Relaxed structures: Rh4ZnGe2

One point defect at a time was put into Rh4ZnGe2: Zn vacancy; Rh vacancy; N interstitial. The perfect cell has 28 atoms. Its lattice was held, and the atoms relaxed.

Rh4ZnGe2 (P4/mmm), relaxed in r2SCAN+D3(BJ)-ATM:
{"group": "P4/mmm", "cell": {"a": 4.132, "c": 5.819}, "sites": [["Ge", "1b", 0, 0, 0.5], ["Ge", "1c", 0.5, 0.5, 0], ["Rh", "4i", 0, 0.5, 0.2551], ["Zn", "1a", 0, 0, 0]]}

A neutral Zn vacancy in Rh4ZnGe2 (P4/mmm), 28-atom cell, relaxed in r2SCAN:
{"group": "I4/mmm", "cell": {"a": 8.285, "c": 11.665}, "sites": [["Ge", "4d", 0, 0.5, 0.25], ["Ge", "4e", 0, 0, 0.2465], ["Ge", "8h", 0.2454, 0.2454, 0], ["Rh", "16n", 0, 0.2484, 0.1271], ["Rh", "16n", 0, 0.2494, 0.3728], ["Zn", "2b", 0, 0, 0.5], ["Zn", "4c", 0, 0.5, 0]]}

A neutral Zn vacancy in Rh4ZnGe2 (P4/mmm), 28-atom cell, relaxed in PBEsol:
{"group": "I4/mmm", "cell": {"a": 8.253, "c": 11.622}, "sites": [["Ge", "4d", 0, 0.5, 0.25], ["Ge", "4e", 0, 0, 0.2466], ["Ge", "8h", 0.2456, 0.2456, 0], ["Rh", "16n", 0, 0.2483, 0.1272], ["Rh", "16n", 0, 0.2494, 0.3725], ["Zn", "2b", 0, 0, 0.5], ["Zn", "4c", 0, 0.5, 0]]}

A neutral Rh vacancy in Rh4ZnGe2 (P4/mmm), 28-atom cell, relaxed in r2SCAN:
27
Lattice="-4.1427 4.1427 -5.8327 -4.1427 4.1427 5.8327 4.1427 4.1427 -5.8327" pbc="T T T"
Rh 0 6.214 -7.341
Rh -2.079 8.288 -7.315
Ge -2.063 6.214 -5.853
Ge 2.063 6.214 -5.853
Zn -4.143 4.248 -5.765
Zn -4.143 8.18 -5.765
Rh 0 6.214 -4.352
Rh -4.143 10.357 -4.366
Rh -2.08 4.166 -4.346
Rh 2.08 4.166 -4.346
Rh -2.08 8.263 -4.346
Ge -4.143 4.151 -2.931
Ge 0 4.16 -2.91
Ge -4.143 8.277 -2.931
Ge 0 8.268 -2.91
Rh 0 2.071 -1.495
Rh -2.064 4.145 -1.483
Rh -4.143 6.214 -1.53
Rh 0 6.214 -1.464
Rh -6.222 8.283 -1.483
Rh -2.064 8.283 -1.483
Zn -4.143 4.148 -0.008
Ge -6.21 6.214 0.001
Ge -2.075 6.214 0.001
Zn -4.143 8.28 -0.008
Rh -2.063 4.12 1.487
Rh -4.143 6.214 1.479

A neutral Rh vacancy in Rh4ZnGe2 (P4/mmm), 28-atom cell, relaxed in PBEsol:
27
Lattice="-4.1266 4.1266 -5.8109 -4.1266 4.1266 5.8109 4.1266 4.1266 -5.8109" pbc="T T T"
Rh 0 6.19 -7.319
Rh -2.07 8.254 -7.291
Ge -2.059 6.19 -5.827
Ge 2.059 6.19 -5.827
Zn -4.127 4.233 -5.743
Zn -4.127 8.147 -5.743
Rh -2.068 4.143 -4.328
Rh 2.068 4.143 -4.328
Rh 0 6.19 -4.333
Rh -2.068 8.236 -4.328
Rh -4.127 10.316 -4.345
Ge -4.127 4.145 -2.925
Ge 0 4.144 -2.899
Ge -4.127 8.235 -2.925
Ge 0 8.236 -2.899
Rh 0 2.063 -1.497
Rh -2.056 4.127 -1.48
Rh -4.127 6.19 -1.517
Rh 0 6.19 -1.459
Rh -6.197 8.252 -1.48
Rh -2.056 8.252 -1.48
Zn -4.127 4.129 -0.009
Ge -6.188 6.19 0.001
Ge -2.065 6.19 0.001
Zn -4.127 8.251 -0.009
Rh -2.059 4.11 1.483
Rh -4.127 6.19 1.477

A neutral N interstitial in Rh4ZnGe2 (P4/mmm), 28-atom cell, relaxed in r2SCAN:
{"group": "Fmm2", "cell": {"a": 11.665, "b": 11.717, "c": 11.717}, "sites": [["Ge", "4a", 0, 0, 0.2172], ["Ge", "4a", 0, 0, 0.7537], ["Ge", "8b", 0.25, 0.25, 0.2542], ["Ge", "8c", 0, 0.2478, 0.0068], ["Ge", "8d", 0.2472, 0, 0.0068], ["N", "4a", 0, 0, 0.3748], ["Rh", "16e", 0.1225, 0.1249, 0.6292], ["Rh", "16e", 0.1232, 0.1259, 0.8785], ["Rh", "16e", 0.1234, 0.1254, 0.3816], ["Rh", "16e", 0.1269, 0.1291, 0.1288], ["Zn", "8b", 0.25, 0.25, 0.0025], ["Zn", "8d", 0.2497, 0, 0.754]]}

A neutral N interstitial in Rh4ZnGe2 (P4/mmm), 28-atom cell, relaxed in PBEsol:
{"group": "Fmm2", "cell": {"a": 11.622, "b": 11.672, "c": 11.672}, "sites": [["Ge", "4a", 0, 0, 0.2195], ["Ge", "4a", 0, 0, 0.7536], ["Ge", "8b", 0.25, 0.25, 0.2538], ["Ge", "8c", 0, 0.2478, 0.0066], ["Ge", "8d", 0.2472, 0, 0.0066], ["N", "4a", 0, 0, 0.3788], ["Rh", "16e", 0.1223, 0.1249, 0.629], ["Rh", "16e", 0.123, 0.1256, 0.3812], ["Rh", "16e", 0.123, 0.1258, 0.8783], ["Rh", "16e", 0.1264, 0.129, 0.1287], ["Zn", "8b", 0.25, 0.25, 0.0024], ["Zn", "8d", 0.25, 0, 0.7538]]}

A neutral N interstitial in Rh4ZnGe2 (P4/mmm), 28-atom cell, relaxed in r2SCAN+D3(BJ)-ATM:
{"group": "Fmm2", "cell": {"a": 11.638, "b": 11.686, "c": 11.686}, "sites": [["Ge", "4a", 0, 0, 0.2183], ["Ge", "4a", 0, 0, 0.7536], ["Ge", "8b", 0.25, 0.25, 0.254], ["Ge", "8c", 0, 0.2478, 0.0067], ["Ge", "8d", 0.2472, 0, 0.0067], ["N", "4a", 0, 0, 0.3762], ["Rh", "16e", 0.1223, 0.1249, 0.6291], ["Rh", "16e", 0.1231, 0.1258, 0.8784], ["Rh", "16e", 0.1235, 0.1256, 0.3815], ["Rh", "16e", 0.1266, 0.129, 0.1288], ["Zn", "8b", 0.25, 0.25, 0.0026], ["Zn", "8d", 0.2497, 0, 0.7539]]}
